Relaxed structures from a DFT study of interstitial Si at the Si core of the basal 90° Shockley partial in SiC (P63mc)

They can include metastable forms and reference structures, such as a clean host or a free molecule. Learned potentials proposed many of the starting structures, and made any amorphous part.

The defect in the dipole's cell (C448Si449, charge -2), relaxed in r2SCAN:
897
Lattice="19.5527 -20.1928 -1.5565 17.7566 20.1928 1.5522 0 0 12.3107" pbc="T T T"
Si 8.971 -2.388 -0.184
C 8.885 -5.507 -0.063
C 26.286 -2.867 -0.144
C 17.609 -17.957 -0.015
Si 19.392 -17.339 -0.01
C 19.47 -15.446 -0.012
Si 15.968 -14.769 -0.013
Si 21.254 -14.824 -0.013
C 15.985 -12.886 -0.013
C 21.287 -12.925 -0.016
Si 14.212 -12.268 -0.014
Si 19.515 -12.289 -0.015
Si 24.854 -12.31 -0.022
C 14.203 -10.395 -0.015
C 19.514 -10.401 -0.015
C 24.859 -10.404 -0.017
Si 12.425 -9.791 -0.016
Si 17.736 -9.766 -0.014
Si 23.071 -9.769 -0.015
Si 28.43 -9.752 -0.016
C 12.403 -7.916 -0.02
C 17.703 -7.876 -0.014
C 23.046 -7.872 -0.013
C 28.438 -7.826 -0.01
Si 8.878 -7.358 -0.036
Si 14.161 -7.283 -0.014
Si 19.471 -7.247 -0.013
Si 24.826 -7.225 -0.012
Si 30.23 -7.186 -0.008
C 14.115 -5.407 -0.011
C 19.405 -5.36 -0.013
C 24.765 -5.346 -0.012
C 30.26 -5.266 -0.003
Si 10.638 -4.889 -0.02
Si 5.411 -4.817 -0.021
Si 15.859 -4.749 -0.009
Si 21.169 -4.717 -0.015
Si 26.549 -4.685 -0.019
Si 32.09 -4.673 -0.006
C 10.647 -3.057 -0.009
C 5.498 -2.93 -0.019
C 15.755 -2.858 -0.002
C 21.031 -2.822 -0.027
C 32.232 -2.772 -0.024
Si 13.976 -2.255 0.001
Si 3.801 -2.241 0.011
Si 19.233 -2.202 -0.013
Si 24.491 -2.151 -0.049
Si 30.456 -2.068 -0.016
C 13.774 -0.366 0.026
C 19.031 -0.316 -0.006
C 36.042 -0.3 -0.009
C 4.068 -0.348 0.071
Si 5.94 0.242 0.122
Si 11.985 0.229 0.07
Si 27.238 0.601 0.312
Si 9.404 0.204 1.201
C 8.072 -3.031 1.363
Si 25.177 0.303 1.417
C 8.969 2.095 1.413
C 20.252 -17.979 1.534
Si 16.761 -17.31 1.526
C 22.13 -15.467 1.528
C 16.828 -15.42 1.526
Si 23.927 -14.851 1.521
Si 18.6 -14.804 1.527
C 13.332 -12.869 1.526
C 18.63 -12.91 1.526
C 23.956 -12.943 1.52
Si 16.863 -12.275 1.526
Si 22.178 -12.302 1.523
C 11.546 -10.409 1.524
C 16.857 -10.394 1.526
C 22.18 -10.41 1.524
C 27.538 -10.41 1.52
Si 9.769 -9.812 1.522
Si 15.08 -9.775 1.526
Si 20.398 -9.77 1.526
Si 25.757 -9.755 1.522
C 9.759 -7.945 1.51
C 15.051 -7.893 1.524
C 20.364 -7.877 1.527
C 25.751 -7.842 1.525
Si 11.522 -7.327 1.524
Si 16.811 -7.258 1.527
Si 22.138 -7.246 1.526
Si 27.54 -7.165 1.531
C 6.257 -5.461 1.516
C 11.5 -5.465 1.528
C 16.751 -5.374 1.529
C 22.066 -5.361 1.526
C 27.528 -5.233 1.54
Si 8.027 -4.881 1.457
Si 13.231 -4.788 1.528
Si 18.504 -4.73 1.529
Si 23.838 -4.714 1.527
C 2.904 -2.874 1.542
C 13.156 -2.897 1.54
C 18.382 -2.837 1.531
C 23.655 -2.83 1.522
Si 6.376 -2.361 1.526
Si 11.389 -2.311 1.525
Si 16.591 -2.218 1.539
Si 21.873 -2.191 1.525
Si 33.171 -2.164 1.531
Si 26.405 -2.027 1.505
C 21.66 -0.301 1.528
C 33.412 -0.267 1.501
Si 19.877 0.323 1.538
Si 35.198 0.343 1.525
Si 30.12 0.57 1.503
C 14.375 2.178 1.549
C 19.712 2.218 1.541
C 30.187 2.42 1.544
Si 5.191 2.797 1.543
Si 10.752 2.759 1.514
Si 16.149 2.821 1.545
Si 21.465 2.856 1.54
Si 31.929 2.961 1.537
C 5.256 4.696 1.534
C 10.689 4.661 1.53
C 16.065 4.712 1.542
C 21.393 4.745 1.543
C 31.963 4.831 1.539
Si 7.061 5.31 1.507
Si 12.47 5.319 1.539
Si 17.838 5.352 1.542
Si 23.153 5.385 1.549
Si 28.426 5.457 1.545
C 7.079 7.229 1.525
C 12.443 7.228 1.541
C 17.797 7.249 1.543
C 23.118 7.273 1.545
C 28.426 7.326 1.54
Si 10.655 7.86 1.538
Si 16.013 7.87 1.543
Si 21.344 7.877 1.543
Si 26.649 7.909 1.546
C 10.657 9.775 1.543
C 16.007 9.764 1.545
C 21.329 9.759 1.542
C 26.641 9.774 1.537
Si 14.23 10.405 1.545
Si 19.559 10.391 1.544
Si 24.865 10.376 1.539
C 24.863 12.246 1.535
C 14.255 12.31 1.549
C 19.574 12.282 1.546
Si 16.043 12.93 1.549
Si 21.348 12.893 1.543
C 21.394 14.776 1.544
Si 29.379 -4.593 1.553
C 29.716 -2.717 1.575
C 11.15 -0.421 1.591
C 1.364 -0.317 1.551
C 16.374 -0.332 1.557
C 28.413 0.169 1.615
Si 3.166 0.302 1.567
Si 14.561 0.285 1.582
C 3.367 2.193 1.55
C 24.93 2.294 1.561
Si 26.661 2.964 1.6
C 26.666 4.84 1.57
C 16.107 14.823 1.551
Si 17.901 15.448 1.551
C 18.03 17.344 1.555
Si 16.285 17.996 1.551
C 6.75 -0.525 1.758
Si 28.373 -1.554 2.12
C 8.28 -0.529 2.471
Si 8.807 -2.36 2.905
Si 8.878 -7.345 3.044
C 8.874 -5.483 3.019
Si 10.612 -4.834 3.048
C 24.309 -0.254 3.042
C 30.901 -0.211 3.024
Si 7.946 2.721 2.971
C 7.958 4.642 3.025
C 17.603 -17.959 3.069
Si 19.386 -17.34 3.071
C 19.466 -15.447 3.067
Si 15.96 -14.777 3.065
Si 21.251 -14.824 3.066
C 15.982 -12.892 3.065
C 21.285 -12.925 3.064
Si 14.21 -12.274 3.067
Si 19.513 -12.29 3.066
Si 24.856 -12.312 3.056
C 14.204 -10.401 3.066
C 19.513 -10.402 3.067
C 24.861 -10.405 3.061
Si 12.428 -9.796 3.062
Si 17.735 -9.768 3.067
Si 23.071 -9.771 3.063
Si 28.43 -9.751 3.06
C 12.41 -7.927 3.058
C 17.702 -7.878 3.067
C 23.043 -7.877 3.064
C 28.44 -7.827 3.067
Si 14.163 -7.285 3.062
Si 19.47 -7.248 3.067
Si 24.823 -7.23 3.062
Si 30.235 -7.194 3.073
C 14.118 -5.408 3.063
C 19.403 -5.361 3.069
C 24.757 -5.359 3.062
C 30.275 -5.287 3.083
Si 5.412 -4.822 3.065
Si 15.858 -4.747 3.069
Si 21.166 -4.717 3.068
Si 26.532 -4.674 3.098
Si 32.109 -4.69 3.083
C 5.503 -2.944 3.073
C 10.57 -2.938 3.055
C 15.751 -2.854 3.076
C 21.024 -2.825 3.074
C 32.309 -2.803 3.108
Si 3.795 -2.25 3.081
Si 13.967 -2.248 3.084
Si 19.23 -2.203 3.074
Si 24.495 -2.157 3.095
Si 30.572 -2.109 3.141
C 3.984 -0.352 3.11
C 13.687 -0.365 3.139
C 19.02 -0.317 3.072
C 36.033 -0.298 3.079
Si 5.773 0.24 3.145
Si 0.526 0.322 3.095
Si 17.233 0.309 3.085
Si 22.52 0.354 3.057
Si 32.627 0.383 3.061
C 6.077 2.13 3.066
C 11.659 2.121 3.085
C 17.06 2.204 3.082
C 22.338 2.245 3.08
C 32.754 2.281 3.076
Si 2.502 2.83 3.092
Si 13.45 2.784 3.089
Si 18.82 2.839 3.078
Si 24.081 2.892 3.079
Si 29.301 3.021 3.088
C 13.376 4.682 3.08
C 18.737 4.728 3.08
C 24.032 4.784 3.095
C 29.315 4.874 3.082
Si 9.761 5.283 3.064
Si 15.157 5.336 3.082
Si 20.502 5.366 3.081
Si 25.783 5.433 3.101
Si 31.084 5.451 3.079
C 9.759 7.209 3.075
C 15.121 7.239 3.082
C 20.462 7.258 3.082
C 25.768 7.307 3.088
Si 7.979 7.867 3.068
Si 13.333 7.864 3.082
Si 18.684 7.874 3.082
Si 23.994 7.892 3.083
Si 29.31 7.918 3.08
C 13.332 9.769 3.084
C 18.672 9.762 3.083
C 23.981 9.764 3.079
Si 11.553 10.426 3.081
Si 16.9 10.398 3.084
Si 22.211 10.383 3.081
C 11.572 12.346 3.085
C 16.922 12.296 3.087
C 22.216 12.265 3.081
Si 18.702 12.915 3.086
Si 23.989 12.862 3.073
Si 13.368 12.958 3.086
C 18.762 14.805 3.089
C 13.425 14.857 3.088
Si 20.545 15.424 3.086
Si 15.235 15.471 3.09
C 15.374 17.368 3.089
Si 18.929 17.978 3.096
C 26.211 -2.879 3.218
Si 11.815 0.22 3.186
C 27.556 2.409 3.152
Si 27.947 0.572 3.421
Si 8.341 0.214 4.292
Si 27.425 -2.001 4.449
C 8.059 -3.01 4.495
Si 30.005 0.54 4.474
C 8.799 2.082 4.502
C 20.251 -17.978 4.608
C 22.129 -15.466 4.603
C 16.815 -15.433 4.605
Si 18.592 -14.81 4.606
Si 23.926 -14.849 4.596
C 13.324 -12.887 4.604
C 18.625 -12.915 4.605
C 23.956 -12.941 4.596
Si 16.858 -12.281 4.606
Si 22.179 -12.299 4.603
C 11.547 -10.41 4.601
C 16.855 -10.398 4.606
C 22.183 -10.404 4.606
C 27.538 -10.41 4.596
Si 9.77 -9.813 4.596
Si 15.079 -9.775 4.604
Si 20.401 -9.766 4.604
Si 25.756 -9.753 4.601
C 9.76 -7.948 4.583
C 15.05 -7.891 4.603
C 20.372 -7.87 4.606
C 25.752 -7.839 4.602
Si 11.521 -7.325 4.588
Si 16.81 -7.258 4.605
Si 22.149 -7.232 4.603
Si 27.542 -7.175 4.611
C 6.257 -5.467 4.597
C 11.498 -5.46 4.581
C 16.75 -5.374 4.608
C 22.083 -5.344 4.608
C 27.539 -5.263 4.617
Si 8.019 -4.872 4.556
Si 13.237 -4.799 4.602
Si 18.503 -4.729 4.609
Si 23.858 -4.677 4.604
Si 29.366 -4.617 4.62
C 2.907 -2.869 4.623
C 13.169 -2.919 4.611
C 18.378 -2.837 4.614
C 23.666 -2.787 4.648
C 29.461 -2.714 4.637
Si 11.407 -2.365 4.625
Si 6.38 -2.301 4.608
Si 16.59 -2.218 4.617
Si 21.873 -2.18 4.626
Si 33.193 -2.173 4.636
C 1.38 -0.318 4.643
C 16.387 -0.331 4.624
C 21.645 -0.298 4.59
C 33.412 -0.275 4.618
Si 14.585 0.287 4.64
Si 19.868 0.323 4.607
Si 35.194 0.341 4.624
Si 25.092 0.386 4.587
C 3.382 2.187 4.635
C 14.391 2.181 4.623
C 19.708 2.218 4.618
C 24.955 2.29 4.627
C 30.167 2.401 4.619
Si 10.683 2.687 4.598
Si 5.211 2.782 4.627
Si 16.157 2.824 4.621
Si 21.459 2.857 4.614
Si 31.912 2.944 4.616
C 10.656 4.621 4.609
C 5.263 4.686 4.614
C 16.069 4.714 4.62
C 21.39 4.747 4.621
C 26.663 4.84 4.648
C 31.954 4.819 4.616
Si 7.068 5.297 4.587
Si 12.453 5.299 4.616
Si 17.841 5.353 4.62
Si 23.145 5.4 4.621
Si 28.426 5.449 4.627
C 7.082 7.221 4.603
C 12.436 7.217 4.618
C 17.798 7.25 4.621
C 23.114 7.282 4.622
C 28.426 7.32 4.622
Si 10.653 7.86 4.614
Si 16.015 7.87 4.62
Si 21.341 7.881 4.621
Si 26.649 7.907 4.624
C 10.657 9.775 4.618
C 16.008 9.765 4.622
C 21.327 9.761 4.62
C 26.641 9.772 4.614
Si 14.23 10.407 4.622
Si 19.558 10.391 4.622
Si 24.866 10.377 4.616
C 24.864 12.25 4.612
C 14.255 12.313 4.625
C 19.573 12.283 4.624
Si 16.043 12.931 4.626
Si 21.347 12.892 4.621
C 16.107 14.825 4.629
C 21.393 14.775 4.622
Si 17.901 15.45 4.629
C 18.03 17.348 4.635
Si 16.283 17.996 4.635
C 6.599 -0.405 4.687
Si 3.194 0.297 4.668
Si 26.675 2.971 4.663
C 11.018 -0.535 4.836
C 26.864 -0.186 4.751
C 9.478 -0.556 5.514
Si 8.971 -2.388 5.971
C 17.599 -17.964 6.141
Si 19.385 -17.343 6.146
C 19.466 -15.45 6.144
Si 15.944 -14.796 6.142
Si 21.251 -14.825 6.143
C 15.972 -12.904 6.142
C 21.285 -12.925 6.142
Si 14.205 -12.276 6.141
Si 19.513 -12.29 6.142
Si 24.854 -12.308 6.134
C 14.201 -10.401 6.141
C 19.515 -10.4 6.143
C 24.862 -10.402 6.139
Si 12.425 -9.792 6.139
Si 17.736 -9.767 6.143
Si 23.08 -9.755 6.14
Si 28.431 -9.758 6.138
C 12.403 -7.917 6.135
C 17.705 -7.876 6.144
C 23.066 -7.847 6.141
C 28.442 -7.839 6.145
Si 8.878 -7.358 6.119
Si 14.16 -7.284 6.141
Si 19.474 -7.244 6.144
Si 24.853 -7.189 6.138
Si 30.237 -7.21 6.147
C 8.885 -5.508 6.092
C 14.114 -5.407 6.145
C 19.407 -5.358 6.147
C 24.819 -5.281 6.139
Si 10.638 -4.889 6.135
Si 5.411 -4.817 6.134
Si 15.857 -4.749 6.147
Si 21.171 -4.71 6.146
C 10.647 -3.057 6.145
C 5.499 -2.93 6.136
Si 24.634 -2.119 6.139
Si 30.406 -2.133 6.141
C 24.22 -0.261 6.102
C 30.68 -0.227 6.079
Si 22.479 0.341 6.126
Si 32.52 0.368 6.127
C 11.685 2.122 6.141
C 22.341 2.241 6.15
Si 7.957 2.724 6.09
Si 24.069 2.923 6.148
C 7.962 4.645 6.124
Si 9.762 5.286 6.144
Si 7.979 7.867 6.144
C 30.273 -5.313 6.152
Si 32.091 -4.691 6.153
Si 26.621 -4.583 6.153
C 15.75 -2.858 6.154
C 21.02 -2.82 6.16
C 32.212 -2.787 6.157
C 26.59 -2.653 6.164
Si 13.974 -2.254 6.157
Si 3.802 -2.241 6.167
Si 19.226 -2.202 6.157
C 13.773 -0.366 6.182
C 4.069 -0.348 6.227
C 19.026 -0.315 6.158
C 36.043 -0.303 6.156
Si 11.985 0.229 6.225
Si 0.521 0.322 6.171
Si 17.225 0.309 6.168
C 6.108 2.139 6.183
C 17.059 2.203 6.163
C 32.719 2.259 6.154
C 27.52 2.356 6.218
Si 2.499 2.833 6.168
Si 13.462 2.796 6.153
Si 18.821 2.837 6.159
Si 29.274 2.943 6.167
Si 34.497 2.868 6.158
C 13.38 4.689 6.155
C 18.738 4.727 6.16
C 24.027 4.798 6.158
C 29.298 4.823 6.164
Si 15.16 5.339 6.157
Si 20.502 5.365 6.16
Si 25.783 5.436 6.177
Si 31.067 5.425 6.156
C 9.76 7.212 6.152
C 15.123 7.24 6.158
C 20.462 7.257 6.161
C 25.768 7.308 6.166
Si 13.335 7.862 6.156
Si 18.684 7.874 6.16
Si 23.992 7.893 6.161
Si 29.309 7.918 6.157
C 13.335 9.766 6.159
C 18.672 9.762 6.161
C 23.981 9.764 6.156
Si 11.555 10.419 6.159
Si 16.899 10.398 6.162
Si 22.211 10.383 6.158
C 11.577 12.332 6.164
C 16.921 12.296 6.165
C 22.216 12.265 6.158
Si 13.371 12.95 6.169
Si 18.702 12.915 6.163
Si 23.989 12.859 6.152
C 13.432 14.844 6.176
C 18.761 14.806 6.167
Si 20.545 15.426 6.165
Si 15.239 15.467 6.174
C 15.389 17.362 6.186
Si 18.931 17.978 6.178
Si 5.941 0.242 6.277
Si 27.162 0.53 6.489
Si 9.404 0.204 7.356
C 8.073 -3.031 7.518
Si 8.028 -4.881 7.612
Si 25.078 0.518 7.557
C 8.969 2.095 7.568
C 20.252 -17.98 7.686
C 22.13 -15.468 7.682
C 16.817 -15.43 7.68
Si 23.927 -14.851 7.675
Si 18.592 -14.809 7.68
C 13.327 -12.88 7.681
C 18.625 -12.914 7.68
C 23.956 -12.941 7.674
Si 16.857 -12.281 7.679
Si 22.18 -12.296 7.678
C 11.546 -10.41 7.679
C 16.855 -10.399 7.679
C 22.187 -10.397 7.679
C 27.537 -10.412 7.675
Si 9.769 -9.812 7.677
Si 15.079 -9.776 7.679
Si 20.404 -9.762 7.68
Si 25.757 -9.75 7.676
C 9.759 -7.945 7.666
C 15.051 -7.894 7.678
C 20.379 -7.865 7.681
C 25.756 -7.832 7.679
Si 11.522 -7.327 7.679
Si 16.81 -7.258 7.681
Si 22.157 -7.224 7.68
Si 27.545 -7.178 7.681
C 6.257 -5.461 7.671
C 11.499 -5.466 7.683
C 16.749 -5.374 7.685
C 22.1 -5.332 7.681
C 27.55 -5.263 7.686
Si 13.23 -4.788 7.683
Si 18.501 -4.728 7.685
Si 23.881 -4.671 7.676
Si 29.384 -4.656 7.692
C 2.907 -2.875 7.699
C 13.154 -2.897 7.695
C 18.368 -2.837 7.689
C 23.756 -2.782 7.673
C 29.465 -2.761 7.7
Si 6.377 -2.361 7.681
Si 11.388 -2.311 7.68
Si 16.583 -2.218 7.696
Si 21.914 -2.181 7.68
Si 33.141 -2.174 7.694
Si 27.651 -2.091 7.707
C 11.149 -0.421 7.746
C 1.369 -0.319 7.707
C 16.371 -0.331 7.715
C 21.675 -0.297 7.686
C 33.389 -0.279 7.66
Si 3.168 0.301 7.723
Si 14.559 0.285 7.738
Si 19.882 0.322 7.695
Si 35.183 0.336 7.682
Si 29.939 0.388 7.668
C 3.369 2.192 7.706
C 14.375 2.179 7.705
C 19.719 2.217 7.697
C 30.096 2.289 7.706
C 24.912 2.379 7.704
Si 5.192 2.797 7.699
Si 10.752 2.759 7.67
Si 16.149 2.821 7.701
Si 21.471 2.855 7.695
Si 31.867 2.893 7.695
Si 26.667 2.977 7.75
C 5.256 4.696 7.689
C 10.689 4.661 7.685
C 16.065 4.712 7.698
C 21.394 4.744 7.7
C 26.667 4.842 7.725
C 31.929 4.782 7.695
Si 7.061 5.31 7.662
Si 12.47 5.318 7.694
Si 17.838 5.352 7.698
Si 23.148 5.393 7.705
Si 28.427 5.453 7.699
C 7.08 7.229 7.68
C 12.444 7.227 7.696
C 17.797 7.248 7.699
C 23.116 7.276 7.702
C 28.425 7.322 7.695
Si 10.656 7.858 7.693
Si 16.014 7.869 7.699
Si 21.342 7.879 7.699
Si 26.649 7.911 7.7
C 10.659 9.772 7.698
C 16.008 9.763 7.7
C 21.328 9.76 7.698
C 26.642 9.775 7.692
Si 14.23 10.403 7.701
Si 19.559 10.391 7.699
Si 24.865 10.376 7.694
C 24.863 12.246 7.69
C 14.256 12.307 7.707
C 19.574 12.283 7.701
Si 16.043 12.928 7.706
Si 21.348 12.893 7.698
C 16.108 14.821 7.711
C 21.394 14.776 7.699
Si 17.902 15.447 7.709
C 18.033 17.343 7.718
Si 16.289 17.994 7.72
C 6.75 -0.525 7.913
C 28.169 -0.235 7.859
C 8.28 -0.529 8.627
Si 8.807 -2.36 9.061
Si 7.946 2.721 9.126
C 17.603 -17.959 9.215
Si 19.386 -17.34 9.221
C 19.466 -15.447 9.219
Si 15.96 -14.777 9.22
Si 21.251 -14.823 9.218
C 15.981 -12.892 9.22
C 21.285 -12.923 9.216
Si 14.21 -12.273 9.219
Si 19.514 -12.288 9.217
Si 24.856 -12.31 9.211
C 14.204 -10.401 9.218
C 19.515 -10.399 9.217
C 24.863 -10.403 9.215
Si 12.427 -9.796 9.217
Si 17.736 -9.766 9.218
Si 23.08 -9.757 9.217
Si 28.431 -9.757 9.215
C 12.409 -7.927 9.213
C 17.705 -7.876 9.219
C 23.064 -7.85 9.219
C 28.441 -7.837 9.22
Si 8.878 -7.345 9.2
Si 14.162 -7.285 9.216
Si 19.474 -7.244 9.219
Si 24.85 -7.197 9.219
Si 30.232 -7.2 9.234
C 8.874 -5.483 9.175
C 14.117 -5.408 9.218
C 19.408 -5.358 9.22
C 24.816 -5.293 9.216
C 30.263 -5.286 9.25
Si 5.412 -4.823 9.22
Si 10.611 -4.834 9.204
Si 15.856 -4.747 9.224
Si 21.173 -4.712 9.217
Si 32.09 -4.692 9.237
Si 26.613 -4.616 9.214
C 5.505 -2.944 9.228
C 10.57 -2.938 9.211
C 15.746 -2.855 9.232
C 21.026 -2.823 9.205
C 32.198 -2.797 9.244
C 26.564 -2.686 9.196
Si 3.797 -2.251 9.237
Si 13.964 -2.248 9.24
Si 19.229 -2.204 9.219
Si 24.651 -2.128 9.187
Si 30.408 -2.108 9.241
C 19.025 -0.318 9.226
C 36.034 -0.301 9.228
C 24.399 -0.242 9.159
C 30.836 -0.244 9.168
Si 0.527 0.321 9.247
Si 17.234 0.309 9.24
Si 22.55 0.348 9.207
Si 32.581 0.362 9.206
C 6.077 2.13 9.222
C 11.659 2.121 9.241
C 17.063 2.204 9.237
C 22.352 2.24 9.237
C 32.728 2.26 9.228
Si 2.502 2.83 9.246
Si 13.45 2.784 9.244
Si 18.823 2.839 9.234
Si 34.499 2.872 9.229
Si 29.284 2.995 9.242
C 7.958 4.643 9.18
C 13.376 4.682 9.236
C 18.739 4.728 9.236
C 29.305 4.853 9.233
Si 9.761 5.283 9.22
Si 15.157 5.335 9.237
Si 20.503 5.365 9.238
Si 31.074 5.436 9.234
C 9.759 7.209 9.23
C 15.122 7.238 9.238
C 20.462 7.257 9.238
C 25.767 7.312 9.24
Si 7.978 7.866 9.223
Si 13.334 7.862 9.238
Si 18.685 7.873 9.237
Si 23.992 7.894 9.24
Si 29.309 7.918 9.234
C 13.334 9.765 9.24
C 18.673 9.761 9.238
C 23.981 9.765 9.235
Si 11.554 10.42 9.24
Si 16.9 10.397 9.24
Si 22.211 10.383 9.236
C 11.574 12.336 9.248
C 16.923 12.294 9.243
C 22.216 12.265 9.236
Si 18.703 12.914 9.242
Si 23.989 12.862 9.229
Si 13.369 12.952 9.245
C 18.763 14.803 9.245
Si 20.546 15.423 9.242
Si 15.232 15.467 9.249
C 3.986 -0.352 9.265
C 13.685 -0.365 9.295
Si 5.774 0.24 9.301
Si 11.814 0.22 9.342
C 27.536 2.369 9.298
Si 24.077 2.914 9.259
C 24.031 4.793 9.254
Si 25.782 5.443 9.255
C 13.423 14.849 9.251
C 15.357 17.366 9.254
Si 18.933 17.977 9.254
Si 27.887 0.545 9.584
Si 8.342 0.214 10.448
Si 29.995 0.551 10.634
C 23.956 -12.941 10.749
C 9.759 -7.947 10.738
Si 11.521 -7.325 10.743
C 11.498 -5.46 10.736
Si 8.019 -4.872 10.711
Si 23.862 -4.682 10.747
C 8.059 -3.01 10.651
C 23.693 -2.793 10.694
Si 21.888 -2.184 10.732
C 21.669 -0.299 10.734
C 33.409 -0.275 10.749
C 8.799 2.082 10.657
Si 7.068 5.297 10.742
C 20.251 -17.977 10.76
C 22.13 -15.465 10.756
C 16.826 -15.423 10.758
Si 18.599 -14.805 10.759
Si 23.926 -14.849 10.75
C 13.329 -12.873 10.759
C 18.629 -12.911 10.757
Si 16.863 -12.274 10.757
Si 22.179 -12.298 10.753
C 11.547 -10.408 10.757
C 16.856 -10.394 10.757
C 22.183 -10.403 10.754
C 27.537 -10.409 10.753
Si 9.769 -9.813 10.752
Si 15.08 -9.773 10.757
Si 20.401 -9.765 10.757
Si 25.755 -9.754 10.754
C 15.05 -7.89 10.756
C 20.372 -7.869 10.758
C 25.75 -7.84 10.758
Si 16.81 -7.257 10.758
Si 22.15 -7.233 10.759
Si 27.541 -7.184 10.756
C 6.258 -5.467 10.753
C 16.75 -5.374 10.761
C 22.086 -5.344 10.755
C 27.529 -5.272 10.759
Si 13.237 -4.799 10.757
Si 18.504 -4.729 10.76
Si 29.332 -4.595 10.782
C 2.907 -2.869 10.777
C 13.169 -2.919 10.768
C 18.379 -2.838 10.761
C 29.342 -2.624 10.803
Si 11.407 -2.365 10.781
Si 6.381 -2.301 10.764
Si 16.59 -2.219 10.769
Si 33.166 -2.169 10.761
Si 27.326 -2.09 10.83
C 6.599 -0.405 10.842
C 1.381 -0.318 10.796
C 16.388 -0.332 10.777
Si 3.194 0.297 10.822
Si 14.585 0.287 10.794
Si 19.879 0.322 10.756
Si 35.193 0.341 10.765
Si 25.122 0.373 10.768
C 3.382 2.187 10.789
C 14.391 2.181 10.777
C 19.713 2.217 10.771
C 24.966 2.276 10.789
C 30.161 2.405 10.769
Si 10.683 2.687 10.753
Si 5.212 2.782 10.782
Si 16.157 2.823 10.775
Si 21.465 2.854 10.777
Si 31.91 2.944 10.77
Si 26.674 2.987 10.819
C 10.656 4.621 10.765
C 5.263 4.686 10.769
C 16.069 4.714 10.775
C 21.392 4.744 10.776
C 26.663 4.849 10.79
C 31.953 4.819 10.772
Si 12.453 5.298 10.771
Si 17.841 5.353 10.775
Si 23.148 5.396 10.788
Si 28.428 5.453 10.78
C 7.082 7.222 10.758
C 12.436 7.216 10.774
C 17.798 7.249 10.776
C 23.115 7.279 10.78
C 28.427 7.323 10.773
Si 10.653 7.858 10.771
Si 16.015 7.869 10.776
Si 21.342 7.88 10.777
Si 26.649 7.908 10.779
C 10.658 9.772 10.776
C 16.008 9.764 10.778
C 21.328 9.76 10.775
C 26.641 9.772 10.77
Si 14.23 10.406 10.779
Si 19.559 10.39 10.777
Si 24.866 10.378 10.772
C 14.255 12.311 10.783
C 19.574 12.281 10.779
C 24.864 12.25 10.767
Si 16.044 12.929 10.782
Si 21.348 12.892 10.776
C 16.107 14.822 10.785
C 21.394 14.774 10.778
Si 17.902 15.449 10.784
C 18.03 17.346 10.789
Si 16.281 17.994 10.787
C 26.9 -0.247 10.94
C 11.018 -0.535 10.991
C 9.479 -0.556 11.67
C 24.205 -0.287 12.233
C 30.745 -0.175 12.222
Si 7.957 2.724 12.245
Si 0.521 0.324 12.321
Si 17.228 0.309 12.319
Si 22.483 0.344 12.287
Si 32.562 0.387 12.267
C 6.107 2.139 12.338
C 11.686 2.122 12.296
C 17.059 2.203 12.316
C 22.338 2.24 12.31
C 32.744 2.278 12.303
C 27.533 2.422 12.348
Si 2.499 2.834 12.321
Si 13.462 2.795 12.308
Si 18.821 2.836 12.313
Si 24.088 2.882 12.338
Si 34.513 2.878 12.308
Si 29.29 2.984 12.32
C 7.962 4.645 12.28
C 13.38 4.689 12.311
C 18.737 4.726 12.314
C 24.034 4.776 12.318
C 29.309 4.853 12.316
Si 9.761 5.286 12.299
Si 15.16 5.339 12.312
Si 20.503 5.364 12.316
Si 25.784 5.429 12.335
Si 31.078 5.444 12.312
C 9.76 7.212 12.308
C 15.123 7.24 12.314
C 20.462 7.257 12.315
C 25.769 7.305 12.32
Si 7.979 7.867 12.301
Si 13.334 7.863 12.312
Si 18.684 7.873 12.315
Si 23.994 7.892 12.318
Si 29.31 7.92 12.312
C 13.333 9.767 12.315
C 18.673 9.761 12.316
C 23.982 9.763 12.312
Si 11.553 10.422 12.317
Si 16.9 10.397 12.317
Si 22.211 10.382 12.314
C 11.573 12.339 12.325
C 16.923 12.295 12.32
C 22.217 12.264 12.314
Si 18.703 12.915 12.319
Si 23.99 12.859 12.308
Si 13.369 12.954 12.323
C 18.763 14.805 12.321
C 13.426 14.851 12.328
Si 20.546 15.426 12.32
Si 15.235 15.468 12.324
C 15.371 17.365 12.322
Si 18.932 17.978 12.331
